Relaxed structures from a DFT study of interstitial H in amorphous In-Ga-Zn oxide (In:Ga:Zn = 5:1:6)

They can include metastable forms and reference structures, such as a clean host or a free molecule. Learned potentials proposed many of the starting structures, and made any amorphous part.

A periodic cell (Ga6HIn30O90Zn36, charge +1), relaxed in HSE06:
163
Lattice="12.7547 0 0 0 12.7547 0 0 0 12.7547" pbc="T T T"
Zn 12.464 8.409 0.028
In 7.612 11.438 0.014
In 1.294 11.604 0.026
O 7.35 0.747 0.192
O 2.016 1.083 0.246
In 8.779 2.339 0.239
O 0.923 4.315 0.45
Zn 10.305 6.091 0.45
Zn 4.729 10.151 0.379
Zn 9.795 9.507 0.62
O 6.912 3.308 0.718
In 11.795 3.425 0.712
O 3.178 11.373 1.091
Zn 3.067 4.576 1.494
In 6.432 5.181 1.463
O 6.93 7.302 1.47
O 9.113 11.155 1.519
O 9.951 7.742 1.628
O 3.572 8.55 1.644
O 12.728 12.115 1.633
O 4.715 1.206 1.689
Zn 0.573 5.786 1.706
O 0.352 7.744 1.717
O 6.195 10.02 1.707
In 10.626 0.309 1.935
In 6.742 1.094 2.122
In 1.209 1.321 2.147
O 12.038 2.013 2.137
O 11.5 5.156 2.095
O 8.928 1.759 2.342
O 4.757 4.812 2.626
O 2.365 2.944 2.728
In 5.361 8.367 2.657
O 8.119 5.051 2.763
O 2.152 5.785 2.811
Zn 7.742 10.479 2.855
Ga 2.944 11.149 2.875
In 8.418 7.099 3.049
In 2.045 7.92 3.095
In 11.527 7.91 3.089
In 4.372 2.656 3.346
O 1.635 9.983 3.429
O 7.182 12.271 3.494
O 6.413 2.512 3.633
In 12.676 11.281 3.563
O 1.873 12.641 3.58
In 8.317 3.226 3.748
O 11.2 9.813 3.67
Ga 11.315 4.994 3.924
O 10.77 12.594 3.902
O 6.281 6.986 4.027
O 4.328 10.777 3.985
Zn 1.756 4.212 4.103
O 8.174 8.964 4.147
O 10.288 6.585 4.237
O 3.742 7.836 4.371
Zn 8.762 0.101 4.492
O 0.372 7.641 4.53
O 10.172 3.72 4.591
In 4.531 5.839 4.59
Zn 5.517 12.238 4.553
O 4.253 1.081 4.78
O 0.111 4.759 4.852
O 3.561 4.063 4.987
Zn 9.717 9.888 5.003
Ga 2.59 0.426 5.219
O 8.341 1.774 5.515
H 10.047 3.962 5.55
Zn 12.72 9.238 5.61
In 3.508 9.65 5.602
O 12.74 11.251 5.71
Zn 11.097 12.228 5.832
In 6.673 7.874 5.853
O 9.227 11.554 5.927
O 1.769 1.832 6.026
Zn 0.492 6.331 6.012
Zn 10.098 7.116 6.154
O 10.851 8.919 6.315
O 5.498 9.462 6.265
O 2.974 11.748 6.371
O 6.195 12.466 6.361
Zn 3.393 2.839 6.503
Zn 9.824 2.07 6.647
O 1.713 9.243 6.603
O 5.124 6.403 6.657
In 6.601 1.729 6.847
O 8.232 6.876 6.799
O 6.542 3.782 6.913
O 11.254 0.982 6.994
O 11.566 6.255 7.045
O 9.791 3.932 7.103
Zn 8.117 4.86 7.237
Zn 0.335 1.772 7.307
Zn 1.268 11.223 7.33
Zn 7.817 11.724 7.259
Zn 4.486 12.436 7.38
O 1.768 6.515 7.563
Zn 3.623 7.14 7.731
O 4.592 1.592 7.783
Ga 11.267 4.708 7.88
O 12.744 3.592 8.113
O 3.45 3.914 8.108
Zn 10.904 9.016 8.192
Zn 5.733 9.814 8.165
O 0.603 0.074 8.34
In 5.445 4.904 8.312
Zn 1.174 8.33 8.289
O 7.588 10.207 8.385
O 7.476 0.684 8.526
Zn 1.763 4.776 8.521
O 4.024 8.865 8.623
Zn 11.396 12.555 8.637
Zn 8.012 7.21 8.893
O 4.824 11.425 9.007
O 7.612 5.301 9.099
O 1.397 10.245 9.152
O 10.779 10.774 9.18
Ga 3.987 2.424 9.348
O 9.621 8.135 9.393
O 12.342 8.246 9.385
O 4.314 6.284 9.474
O 10.827 4.951 9.707
O 10.638 1.147 9.825
Zn 1.565 0.203 9.985
Zn 8.752 1.041 9.954
O 2.371 1.96 10.034
In 3.274 10.335 10.045
Zn 12.327 3.637 10.087
O 5.106 3.758 10.105
O 6.85 8.12 10.15
In 8.803 9.991 10.081
In 6.198 12.447 10.144
Zn 4.979 7.977 10.155
O 1.335 4.55 10.404
Zn 10.98 7.069 10.37
In 12.435 10.137 10.463
In 8.939 4.62 10.654
O 8.164 11.956 10.734
O 4.995 1.268 10.882
O 8.096 2.716 10.922
O 2.762 11.984 11.194
O 12.719 12.224 11.197
Ga 11.525 0.857 11.387
In 4.105 5.402 11.35
O 4.148 9.107 11.524
O 12.483 2.447 11.595
In 6.029 2.862 11.719
Zn 0.878 5.849 11.717
O 9.02 6.389 11.724
In 1.897 2.897 11.838
O 11.921 6.625 12.042
O 11.139 9.548 12.007
In 7.32 7.522 12.115
O 8.225 9.482 12.101
O 1.194 9.58 12.12
O 5.584 11.595 12.076
O 5.96 5.813 12.21
O 2.591 6.497 12.258
O 3.727 3.727 12.566
O 10.015 4.027 12.639
Zn 2.696 8.35 12.635
In 4.062 0.309 12.664
O 10.334 0.903 12.746

A periodic cell (Ga6HIn30O90Zn36, charge +1), relaxed in r2SCAN:
163
Lattice="12.7547 0 0 0 12.7547 0 0 0 12.7547" pbc="T T T"
In 7.524 11.348 0.03
Zn 12.431 8.465 0.101
In 1.255 11.68 0.062
O 7.506 0.682 0.217
O 10.639 1.255 0.202
In 8.793 2.385 0.216
O 9.964 4.164 0.189
O 1.956 1.123 0.318
Zn 10.266 6.173 0.266
Zn 4.647 10.155 0.372
O 0.897 4.322 0.464
Zn 9.787 9.442 0.623
O 6.894 3.284 0.725
In 11.774 3.398 0.76
O 3.149 11.421 1.099
In 6.372 5.195 1.371
O 6.877 7.29 1.426
Zn 3.113 4.609 1.495
O 9.93 7.676 1.534
O 9.13 11.132 1.51
O 3.57 8.638 1.615
O 6.224 10.066 1.637
O 4.758 1.215 1.701
O 0.352 7.689 1.72
O 12.649 12.284 1.689
Zn 0.622 5.731 1.79
In 10.404 0.108 1.928
H 8.975 4.797 1.946
In 6.796 1.149 2.101
In 1.198 1.379 2.265
O 8.973 1.76 2.335
O 11.603 5.195 2.386
O 12.193 2.481 2.608
O 4.799 4.837 2.626
O 8.257 4.981 2.585
O 2.464 2.975 2.713
In 5.338 8.453 2.688
O 2.234 5.786 2.861
Zn 7.697 10.554 2.887
Ga 2.939 11.153 2.884
In 8.362 7.236 3.009
In 11.483 7.544 3.138
In 2.029 7.927 3.096
In 4.452 2.659 3.36
O 1.62 9.986 3.422
O 7.191 12.327 3.504
O 6.503 2.6 3.614
O 11.256 9.612 3.622
In 12.606 11.22 3.551
O 1.882 12.634 3.604
Ga 11.744 3.967 3.798
In 8.447 3.135 3.884
O 4.365 10.753 3.95
O 10.732 12.521 3.91
O 6.353 6.988 4.004
Zn 1.942 4.209 4.16
O 8.057 9.113 4.158
O 9.916 6.799 4.274
O 3.801 7.881 4.322
O 0.39 7.507 4.545
Zn 8.734 0.039 4.617
In 4.591 5.868 4.592
Zn 5.527 12.232 4.561
O 10.253 3.558 4.736
O 4.286 1.067 4.783
Zn 9.773 9.819 4.94
O 3.719 4.034 5.006
O 0.292 4.44 4.995
Ga 2.615 0.414 5.234
O 8.376 1.712 5.578
Zn 12.699 9.158 5.554
In 3.525 9.662 5.629
O 12.704 11.219 5.705
In 6.737 7.986 5.813
Zn 11.086 12.237 5.883
O 1.806 1.828 6.032
Zn 0.424 6.165 5.971
O 9.258 11.466 5.966
Zn 10.075 7.07 6.142
O 10.869 8.887 6.311
O 5.522 9.542 6.269
Zn 10.047 2.39 6.355
O 2.989 11.736 6.387
O 6.228 12.473 6.361
Zn 3.449 2.805 6.496
O 5.098 6.483 6.634
O 1.692 9.242 6.561
O 6.524 3.818 6.836
O 8.199 6.916 6.831
O 11.262 1.066 6.942
In 6.662 1.753 6.882
O 11.52 6.174 7.017
Zn 8.107 4.899 7.176
Zn 0.345 1.81 7.287
Zn 1.225 11.225 7.299
Zn 7.816 11.69 7.258
Zn 4.522 12.429 7.379
O 1.724 6.515 7.512
O 9.619 3.809 7.605
Zn 3.558 7.192 7.671
O 4.61 1.589 7.791
Ga 11.201 4.661 7.906
O 0.001 3.617 8.144
O 3.423 3.919 8.071
In 5.406 4.96 8.239
Zn 1.126 8.333 8.221
Zn 10.874 9.073 8.161
Zn 5.746 9.805 8.198
O 0.582 0.099 8.321
O 7.615 10.158 8.361
Zn 1.759 4.808 8.488
O 7.432 0.662 8.574
O 3.988 8.911 8.565
Zn 11.359 12.631 8.595
Zn 7.96 7.311 8.834
O 7.48 5.395 9.032
O 4.837 11.435 9.018
O 1.374 10.28 9.126
O 10.781 10.826 9.164
Ga 3.962 2.445 9.326
O 12.332 8.281 9.349
O 4.213 6.325 9.419
O 9.616 8.157 9.385
O 10.892 5.035 9.775
Zn 8.741 1.056 9.916
O 10.614 1.141 9.886
Zn 1.554 0.218 9.952
O 2.35 1.985 10.037
O 5.065 3.805 10.046
In 3.25 10.381 10.027
Zn 12.419 3.75 10.098
Zn 4.902 7.99 10.114
O 6.772 8.175 10.107
In 8.834 10.026 10.088
In 6.185 12.491 10.175
Zn 11.021 7.07 10.274
O 1.463 4.646 10.435
In 8.883 4.643 10.411
In 12.433 10.166 10.458
O 8.16 11.944 10.764
O 4.992 1.328 10.919
O 8.122 2.758 10.921
O 2.737 12.039 11.2
O 12.709 12.269 11.214
In 3.975 5.418 11.273
Ga 11.569 0.932 11.403
O 4.089 9.109 11.5
O 12.504 2.542 11.574
O 8.929 6.342 11.601
In 5.988 3.001 11.691
Zn 0.848 5.882 11.783
In 1.908 2.911 11.867
O 11.908 6.703 12.005
In 7.258 7.503 12.039
O 11.137 9.624 12.031
O 5.908 5.751 12.117
O 8.224 9.435 12.106
O 5.526 11.61 12.079
O 1.164 9.636 12.158
O 2.572 6.499 12.376
O 3.758 3.742 12.57
Zn 2.632 8.376 12.636
In 4.04 0.357 12.679

A periodic cell (Ga6HIn30O90Zn36, charge +1), relaxed in HSE06:
163
Lattice="12.7547 0 0 0 12.7547 0 0 0 12.7547" pbc="T T T"
In 7.542 11.369 0.011
Zn 12.444 8.461 0.096
In 1.262 11.676 0.063
O 7.517 0.702 0.208
O 10.623 1.23 0.207
In 8.809 2.398 0.229
O 9.983 4.154 0.24
O 1.962 1.131 0.317
Zn 10.274 6.176 0.263
Zn 4.654 10.174 0.381
O 0.901 4.337 0.462
Zn 9.784 9.442 0.61
O 6.91 3.311 0.68
In 11.796 3.414 0.774
O 3.148 11.429 1.108
In 6.375 5.19 1.364
O 6.9 7.275 1.432
Zn 3.116 4.587 1.505
O 9.934 7.681 1.537
O 9.107 11.136 1.497
O 3.557 8.611 1.624
O 4.773 1.23 1.677
O 0.348 7.692 1.73
O 6.198 10.022 1.654
O 12.661 12.274 1.688
Zn 0.627 5.738 1.801
In 10.389 0.09 1.915
H 8.966 4.792 1.942
In 6.796 1.139 2.085
In 1.212 1.375 2.255
O 8.965 1.742 2.329
O 11.618 5.195 2.401
O 12.231 2.491 2.596
O 4.809 4.844 2.62
O 8.255 4.974 2.583
In 5.331 8.389 2.648
O 2.483 2.96 2.716
O 2.243 5.79 2.859
Zn 7.659 10.54 2.879
Ga 2.926 11.163 2.89
In 8.369 7.234 3.006
In 11.485 7.557 3.138
In 2.024 7.931 3.101
In 4.465 2.661 3.356
O 1.608 9.991 3.4
In 12.6 11.217 3.538
O 7.174 12.326 3.489
O 6.512 2.611 3.561
O 11.263 9.614 3.626
O 1.885 12.65 3.603
Ga 11.755 3.963 3.798
In 8.451 3.12 3.861
O 10.722 12.514 3.882
O 6.341 6.982 3.996
O 4.331 10.79 3.979
Zn 1.954 4.204 4.152
O 8.053 9.102 4.151
O 9.919 6.817 4.264
O 3.797 7.88 4.316
O 0.388 7.513 4.543
Zn 8.713 0.041 4.609
In 4.581 5.872 4.586
Zn 5.521 12.253 4.568
O 10.255 3.526 4.701
O 4.287 1.087 4.779
Zn 9.767 9.81 4.938
O 3.733 4.039 4.998
O 0.303 4.441 4.986
Ga 2.622 0.424 5.229
Zn 12.694 9.169 5.545
O 8.353 1.719 5.568
In 3.524 9.67 5.619
O 12.702 11.227 5.683
In 6.716 7.964 5.798
O 9.251 11.471 5.948
Zn 11.083 12.248 5.852
O 1.819 1.829 6.042
Zn 0.416 6.167 5.973
Zn 10.07 7.079 6.138
Zn 10.038 2.384 6.338
O 10.866 8.892 6.32
O 5.502 9.501 6.283
O 2.992 11.753 6.388
O 6.227 12.481 6.371
Zn 3.459 2.816 6.498
O 5.097 6.458 6.627
O 1.701 9.259 6.557
O 8.183 6.925 6.823
O 11.253 1.056 6.936
In 6.673 1.745 6.914
O 6.519 3.798 6.874
O 11.51 6.168 7.012
Zn 8.097 4.898 7.179
Zn 7.815 11.674 7.248
Zn 0.339 1.804 7.276
Zn 1.23 11.235 7.291
Zn 4.519 12.44 7.39
O 1.729 6.52 7.526
O 9.622 3.817 7.569
Zn 3.576 7.17 7.689
O 4.616 1.595 7.803
Ga 11.193 4.66 7.902
O 12.735 3.61 8.142
O 3.427 3.917 8.087
Zn 1.147 8.347 8.227
Zn 10.871 9.085 8.172
Zn 5.728 9.8 8.202
O 0.584 0.101 8.327
In 5.409 4.947 8.253
O 7.597 10.172 8.383
Zn 1.753 4.807 8.498
O 7.427 0.665 8.594
O 3.975 8.895 8.597
Zn 11.368 12.641 8.608
Zn 7.955 7.319 8.834
O 7.482 5.399 9.031
O 4.827 11.431 9.026
O 1.376 10.291 9.139
O 10.778 10.829 9.181
Ga 3.963 2.452 9.33
O 12.338 8.3 9.345
O 4.241 6.303 9.435
O 9.611 8.162 9.397
O 10.867 5.029 9.767
Zn 8.744 1.055 9.931
O 10.618 1.13 9.908
Zn 1.554 0.221 9.964
In 3.245 10.38 10.036
O 2.372 1.978 10.064
Zn 12.389 3.727 10.095
O 5.085 3.789 10.063
Zn 4.895 7.986 10.136
O 6.767 8.164 10.12
In 8.828 10.027 10.084
In 6.181 12.472 10.17
Zn 11.041 7.073 10.256
O 1.413 4.617 10.426
In 8.87 4.659 10.405
In 12.432 10.17 10.464
O 8.149 11.939 10.759
O 5.008 1.308 10.924
O 8.152 2.772 10.926
O 2.743 12.034 11.211
O 12.716 12.27 11.227
In 4.007 5.413 11.292
Ga 11.572 0.926 11.424
O 4.096 9.137 11.508
O 12.494 2.54 11.598
O 8.905 6.313 11.63
In 6.027 2.947 11.668
Zn 0.855 5.879 11.765
In 1.899 2.922 11.866
O 11.909 6.706 11.995
In 7.268 7.51 12.043
O 11.153 9.636 12.043
O 5.888 5.814 12.148
O 8.218 9.446 12.098
O 5.547 11.627 12.1
O 1.165 9.645 12.159
O 2.574 6.524 12.298
O 3.735 3.753 12.562
Zn 2.647 8.384 12.631
In 4.037 0.358 12.678

A periodic cell (Ga6HIn30O90Zn36, charge +1), relaxed in r2SCAN:
163
Lattice="12.7547 0 0 0 12.7547 0 0 0 12.7547" pbc="T T T"
In 7.531 11.253 0.033
Zn 12.437 8.449 0.092
In 1.26 11.674 0.061
O 10.686 1.228 0.213
O 7.652 0.544 0.293
O 1.952 1.113 0.322
In 8.796 2.356 0.253
Zn 10.293 6.035 0.34
Zn 4.647 10.139 0.391
O 0.85 4.309 0.455
Zn 9.769 9.345 0.584
O 6.822 3.069 0.713
In 11.776 3.292 0.683
O 3.141 11.401 1.092
In 6.361 5 1.354
O 6.789 7.175 1.354
Zn 3.077 4.619 1.484
O 9.895 7.605 1.527
O 9.164 11.02 1.528
O 3.576 8.639 1.593
O 0.321 7.725 1.738
O 6.278 10.008 1.671
O 12.657 12.277 1.692
O 4.736 1.095 1.763
Zn 0.532 5.739 1.766
In 10.361 0.039 1.913
In 6.793 1.083 2.091
In 1.188 1.386 2.265
O 9.002 1.725 2.346
O 11.506 5.308 2.423
O 8.112 4.822 2.539
O 12.2 2.539 2.589
O 4.768 4.837 2.626
In 5.348 8.371 2.633
O 2.467 2.962 2.709
O 2.167 5.778 2.809
In 8.331 6.816 2.817
Zn 7.747 10.525 2.903
Ga 2.97 11.169 2.88
In 11.428 7.604 3.146
In 2.018 7.909 3.077
In 4.445 2.624 3.353
O 1.687 9.977 3.487
O 7.236 12.286 3.535
O 6.478 2.498 3.623
In 12.669 11.237 3.553
O 1.881 12.633 3.601
O 11.299 9.662 3.69
In 8.42 3.177 3.807
Ga 11.718 4.005 3.768
O 4.385 10.785 3.95
O 10.736 12.51 3.906
O 6.43 7.078 4.012
Zn 1.946 4.221 4.137
O 9.688 7.222 4.293
O 3.806 7.84 4.283
H 8.77 8.554 4.304
O 0.353 7.503 4.527
O 8.16 9.338 4.461
In 4.642 5.856 4.576
Zn 5.547 12.249 4.565
Zn 8.731 0.093 4.656
O 10.219 3.643 4.715
O 4.272 1.067 4.821
O 3.72 4.046 4.986
O 0.287 4.444 4.959
Zn 9.991 10.111 5.124
Ga 2.603 0.399 5.247
O 8.372 1.783 5.564
Zn 12.727 9.16 5.552
In 3.495 9.661 5.566
O 12.725 11.265 5.705
Zn 11.212 12.445 5.84
Zn 0.431 6.159 5.946
In 6.707 7.961 5.9
O 1.8 1.821 6.032
O 9.359 11.668 6.105
Zn 10.042 7.118 6.185
Zn 10.046 2.462 6.312
O 5.473 9.523 6.256
Zn 3.464 2.791 6.449
O 10.918 8.9 6.36
O 2.988 11.722 6.392
O 6.252 12.468 6.365
O 5.106 6.478 6.626
O 1.692 9.234 6.56
O 6.518 3.821 6.837
In 6.668 1.754 6.872
O 11.495 6.159 6.936
O 8.189 6.881 6.872
O 11.289 1.189 6.972
Zn 8.118 4.855 7.224
Zn 0.379 1.849 7.322
Zn 1.231 11.225 7.308
Zn 7.841 11.721 7.318
Zn 4.535 12.418 7.363
O 1.722 6.523 7.496
O 9.648 3.809 7.644
Zn 3.557 7.197 7.665
O 4.61 1.577 7.77
Ga 11.222 4.684 7.904
O 3.412 3.912 8.021
O 0.038 3.662 8.14
In 5.407 4.949 8.236
Zn 1.121 8.328 8.228
Zn 10.907 9.049 8.209
Zn 5.717 9.826 8.169
O 0.565 0.097 8.32
O 7.596 10.121 8.325
Zn 1.772 4.819 8.47
O 7.41 0.657 8.588
O 3.986 8.9 8.578
Zn 11.338 12.621 8.565
Zn 7.984 7.222 8.881
O 4.826 11.436 9.019
O 7.514 5.315 9.095
O 1.369 10.273 9.123
O 10.776 10.813 9.17
Ga 3.922 2.438 9.271
O 4.224 6.314 9.412
O 9.618 8.129 9.388
O 12.347 8.248 9.389
O 10.951 5.052 9.768
Zn 1.545 0.197 9.948
Zn 8.724 1.01 9.933
O 10.592 1.095 9.885
O 2.34 1.964 10.018
O 5.009 3.78 9.999
In 3.244 10.373 10.031
Zn 12.456 3.763 10.094
Zn 4.904 7.988 10.111
O 6.777 8.097 10.122
In 8.801 9.981 10.065
In 6.163 12.481 10.2
O 1.517 4.644 10.435
Zn 10.993 7.075 10.362
In 8.985 4.578 10.464
In 12.428 10.156 10.461
O 8.13 11.885 10.75
O 8.13 2.71 10.931
O 5.01 1.323 10.955
O 2.74 12.036 11.199
O 12.71 12.236 11.215
In 3.963 5.382 11.257
Ga 11.567 0.895 11.383
O 12.542 2.487 11.512
O 4.097 9.103 11.499
In 6.041 3.051 11.594
O 9.006 6.325 11.608
Zn 0.862 5.867 11.779
In 1.92 2.889 11.86
In 7.274 7.384 12.021
O 11.125 9.575 12.012
O 5.98 5.509 12.058
O 11.922 6.666 12.056
O 8.208 9.36 12.088
O 5.53 11.588 12.115
O 1.165 9.628 12.152
O 2.591 6.49 12.374
O 3.725 3.737 12.584
Zn 2.631 8.369 12.617
In 4.049 0.357 12.686
O 10.041 4.065 12.687

A periodic cell (Ga6HIn30O90Zn36, charge +1), relaxed in HSE06:
163
Lattice="12.7547 0 0 0 12.7547 0 0 0 12.7547" pbc="T T T"
In 7.544 11.263 0.021
Zn 12.452 8.447 0.09
In 1.272 11.673 0.063
O 10.691 1.218 0.227
O 7.7 0.543 0.308
O 1.959 1.123 0.321
In 8.814 2.369 0.262
Zn 10.315 6.037 0.327
Zn 4.653 10.158 0.404
O 0.844 4.319 0.452
Zn 9.768 9.342 0.576
O 6.841 3.071 0.689
In 11.797 3.276 0.681
O 3.144 11.409 1.104
O 6.806 7.153 1.348
In 6.369 4.981 1.358
Zn 3.077 4.596 1.496
O 9.896 7.599 1.526
O 9.144 11.017 1.522
O 3.569 8.616 1.601
O 4.751 1.113 1.744
O 0.32 7.723 1.745
O 6.258 9.969 1.682
O 12.678 12.273 1.689
Zn 0.53 5.739 1.777
In 10.325 0.029 1.903
In 6.795 1.091 2.069
In 1.2 1.379 2.258
O 9.004 1.728 2.343
O 11.514 5.333 2.463
O 12.24 2.559 2.579
O 4.774 4.843 2.617
O 8.098 4.82 2.558
In 5.344 8.319 2.597
O 2.482 2.946 2.711
O 2.172 5.781 2.808
In 8.343 6.801 2.807
Zn 7.711 10.527 2.897
Ga 2.953 11.176 2.887
In 11.429 7.602 3.147
In 2.011 7.911 3.08
In 4.454 2.621 3.352
O 1.668 9.98 3.46
In 12.654 11.233 3.534
O 7.216 12.298 3.518
O 6.483 2.511 3.58
O 1.882 12.646 3.603
O 11.305 9.655 3.687
In 8.423 3.164 3.797
Ga 11.726 4.006 3.771
O 10.724 12.497 3.876
O 6.417 7.068 3.996
O 4.352 10.816 3.977
Zn 1.95 4.213 4.128
O 9.677 7.238 4.279
O 3.8 7.839 4.277
H 8.746 8.559 4.287
O 0.351 7.509 4.526
O 8.146 9.339 4.451
In 4.623 5.86 4.561
Zn 5.54 12.273 4.569
Zn 8.703 0.094 4.658
O 10.223 3.609 4.689
O 4.271 1.086 4.82
O 3.73 4.051 4.974
O 0.296 4.446 4.956
Zn 9.982 10.094 5.116
Ga 2.608 0.406 5.242
Zn 12.725 9.174 5.538
O 8.349 1.787 5.564
In 3.496 9.668 5.561
O 12.72 11.273 5.68
Zn 11.2 12.447 5.809
Zn 0.417 6.163 5.947
In 6.679 7.93 5.882
O 1.811 1.822 6.037
O 9.348 11.663 6.087
Zn 10.031 7.133 6.175
Zn 10.036 2.454 6.304
O 5.455 9.48 6.271
Zn 3.472 2.8 6.445
O 10.917 8.907 6.368
O 2.991 11.738 6.393
O 6.25 12.475 6.375
O 5.102 6.453 6.613
O 1.7 9.253 6.552
In 6.679 1.747 6.909
O 6.516 3.802 6.876
O 11.476 6.154 6.928
O 8.169 6.893 6.867
O 11.281 1.174 6.962
Zn 8.109 4.858 7.229
Zn 0.369 1.843 7.305
Zn 1.234 11.236 7.298
Zn 7.84 11.709 7.318
Zn 4.53 12.432 7.375
O 1.724 6.533 7.509
O 9.648 3.815 7.618
Zn 3.572 7.179 7.679
O 4.615 1.586 7.781
Ga 11.213 4.684 7.898
O 3.411 3.916 8.027
O 0.019 3.659 8.132
In 5.409 4.939 8.245
Zn 1.142 8.347 8.233
Zn 10.903 9.067 8.218
Zn 5.702 9.829 8.171
O 0.567 0.1 8.324
O 7.582 10.131 8.357
Zn 1.761 4.82 8.475
O 7.407 0.656 8.607
O 3.975 8.89 8.605
Zn 11.348 12.632 8.578
Zn 7.977 7.236 8.883
O 4.819 11.437 9.03
O 7.518 5.322 9.095
O 1.375 10.285 9.135
O 10.774 10.818 9.191
Ga 3.915 2.455 9.263
O 4.248 6.296 9.425
O 9.613 8.138 9.399
O 12.352 8.271 9.382
O 10.93 5.045 9.76
O 10.591 1.079 9.911
Zn 1.545 0.199 9.959
Zn 8.723 1.006 9.955
O 2.366 1.955 10.04
O 5.021 3.768 10.005
In 3.241 10.377 10.04
Zn 12.433 3.744 10.087
Zn 4.893 7.989 10.128
O 6.766 8.07 10.148
In 8.804 9.988 10.069
In 6.155 12.471 10.207
Zn 11.016 7.079 10.34
O 1.474 4.616 10.425
In 8.974 4.592 10.455
In 12.431 10.159 10.47
O 8.116 11.882 10.751
O 8.153 2.728 10.939
O 5.042 1.315 10.983
O 2.749 12.034 11.21
O 12.72 12.233 11.226
In 3.998 5.378 11.272
Ga 11.572 0.882 11.401
O 12.541 2.476 11.52
O 4.104 9.131 11.505
In 6.069 3.038 11.577
O 8.995 6.299 11.624
Zn 0.876 5.862 11.767
In 1.914 2.898 11.854
O 11.933 6.674 12.04
In 7.29 7.378 12.027
O 11.143 9.588 12.028
O 5.987 5.5 12.074
O 8.207 9.367 12.08
O 5.55 11.605 12.138
O 1.169 9.639 12.154
O 2.604 6.512 12.303
O 3.701 3.75 12.575
Zn 2.646 8.378 12.613
In 4.049 0.363 12.687
O 10.067 4.055 12.725

A periodic cell (Ga6HIn30O90Zn36, charge -1), relaxed in r2SCAN:
163
Lattice="12.7547 0 0 0 12.7547 0 0 0 12.7547" pbc="T T T"
O 10.373 1.015 0.011
In 7.608 11.512 0.025
In 1.273 11.599 0.026
O 7.3 0.834 0.164
O 2.022 1.07 0.244
In 8.784 2.417 0.24
Zn 4.775 10.12 0.367
O 0.933 4.285 0.478
Zn 10.296 6.093 0.458
O 6.907 3.363 0.726
In 11.781 3.392 0.73
Zn 9.814 9.519 0.66
O 3.185 11.362 1.065
Zn 3.086 4.609 1.489
In 6.432 5.244 1.476
O 9.209 11.262 1.477
O 6.899 7.372 1.582
O 9.956 7.746 1.599
O 12.719 12.083 1.647
O 4.735 1.206 1.659
O 0.412 7.733 1.68
O 3.618 8.619 1.707
O 6.255 10.133 1.662
Zn 0.568 5.737 1.757
In 10.593 0.304 1.949
In 6.769 1.143 2.148
In 1.222 1.319 2.146
O 11.521 5.095 2.113
O 12.042 1.989 2.188
O 8.923 1.789 2.327
O 2.388 2.935 2.729
O 4.768 4.847 2.653
O 8.109 5.087 2.779
O 2.162 5.753 2.827
Zn 7.846 10.546 2.792
Ga 2.991 11.116 2.843
In 5.398 8.583 2.853
In 11.556 7.851 3.035
In 2.064 7.886 3.097
In 8.389 7.113 3.191
In 4.393 2.658 3.352
O 7.211 12.285 3.495
O 1.724 9.975 3.575
In 12.708 11.293 3.602
O 1.891 12.616 3.561
O 6.43 2.553 3.67
O 11.313 9.752 3.728
In 8.359 3.276 3.811
O 4.417 10.671 3.893
O 10.733 12.541 3.928
Ga 11.292 4.832 3.96
O 8.32 9.086 3.957
Zn 1.787 4.172 4.129
O 10.383 6.521 4.136
O 6.298 7.189 4.251
O 3.692 7.817 4.422
O 0.397 7.581 4.534
Zn 5.541 12.15 4.543
Zn 8.757 0.086 4.559
In 4.57 5.859 4.601
O 4.28 1 4.718
O 10.206 3.582 4.655
O 0.141 4.684 4.859
O 3.598 4.033 4.992
Zn 9.74 9.864 4.992
Ga 2.592 0.452 5.198
O 8.366 1.746 5.52
In 3.323 9.659 5.545
Zn 12.653 9.187 5.582
O 12.69 11.229 5.745
Zn 11.064 12.232 5.866
O 1.787 1.867 6.007
Zn 0.536 6.251 5.999
Zn 10.295 6.951 6.044
O 9.215 11.492 5.993
O 8.619 5.985 6.141
Zn 10.113 2.362 6.199
In 6.463 7.897 6.288
O 10.799 8.81 6.298
O 5.256 9.585 6.286
O 2.895 11.74 6.321
O 6.179 12.414 6.357
Zn 3.416 2.868 6.537
O 1.585 9.221 6.645
O 4.934 6.332 6.705
H 8.116 6.629 6.675
In 6.62 1.687 6.803
O 11.301 1.052 6.889
O 6.491 3.722 6.951
O 11.65 6.13 7.081
Zn 0.353 1.793 7.31
Zn 8.215 4.472 7.328
Zn 1.201 11.213 7.342
Zn 7.822 11.739 7.294
Zn 4.427 12.419 7.331
O 1.705 6.487 7.617
O 4.557 1.574 7.733
O 9.809 3.55 7.695
Zn 3.522 7.129 7.819
Ga 11.245 4.622 7.95
O 0.047 3.573 8.193
O 3.452 3.903 8.16
Zn 10.8 9.023 8.162
Zn 5.545 9.893 8.157
O 0.58 0.085 8.341
In 5.449 4.911 8.337
Zn 1.035 8.284 8.291
O 7.452 0.699 8.527
Zn 1.75 4.731 8.549
Zn 11.333 12.63 8.547
O 3.939 8.83 8.704
O 7.267 10.568 8.712
Zn 7.737 7.402 8.785
O 7.599 5.424 9.011
O 4.612 11.477 9.004
O 1.308 10.229 9.148
O 10.722 10.818 9.104
O 9.463 8.189 9.32
Ga 4.036 2.37 9.362
O 12.208 8.255 9.387
O 4.312 6.289 9.528
O 10.641 1.165 9.805
O 10.882 5.055 9.787
Zn 8.751 1.138 9.887
Zn 1.552 0.217 9.971
O 2.387 1.956 10.039
In 6.255 12.297 10.024
O 5.139 3.737 10.14
In 8.773 10.042 10.142
In 3.169 10.298 10.092
Zn 12.338 3.718 10.161
Zn 4.968 7.987 10.209
O 6.818 8.223 10.277
Zn 10.863 7.098 10.395
In 12.357 10.178 10.428
O 1.388 4.587 10.465
In 8.915 4.699 10.581
O 5.021 1.202 10.8
O 8.265 12.044 10.803
O 8.112 2.776 10.906
O 2.713 11.991 11.2
O 12.688 12.228 11.203
Ga 11.509 0.877 11.364
In 4.124 5.378 11.383
O 12.499 2.453 11.595
O 4.103 9.094 11.573
In 6.05 2.752 11.743
O 9.044 6.473 11.691
Zn 0.882 5.863 11.792
In 1.917 2.894 11.851
O 11.111 9.549 11.987
O 5.595 11.561 12.011
O 11.922 6.643 12.052
O 1.207 9.563 12.111
O 5.966 5.892 12.237
In 7.328 7.588 12.216
O 8.244 9.537 12.178
O 2.616 6.455 12.392
In 4.084 0.283 12.618
O 3.763 3.697 12.607
O 10.027 4.1 12.635
Zn 2.698 8.328 12.724
Zn 12.468 8.411 12.749
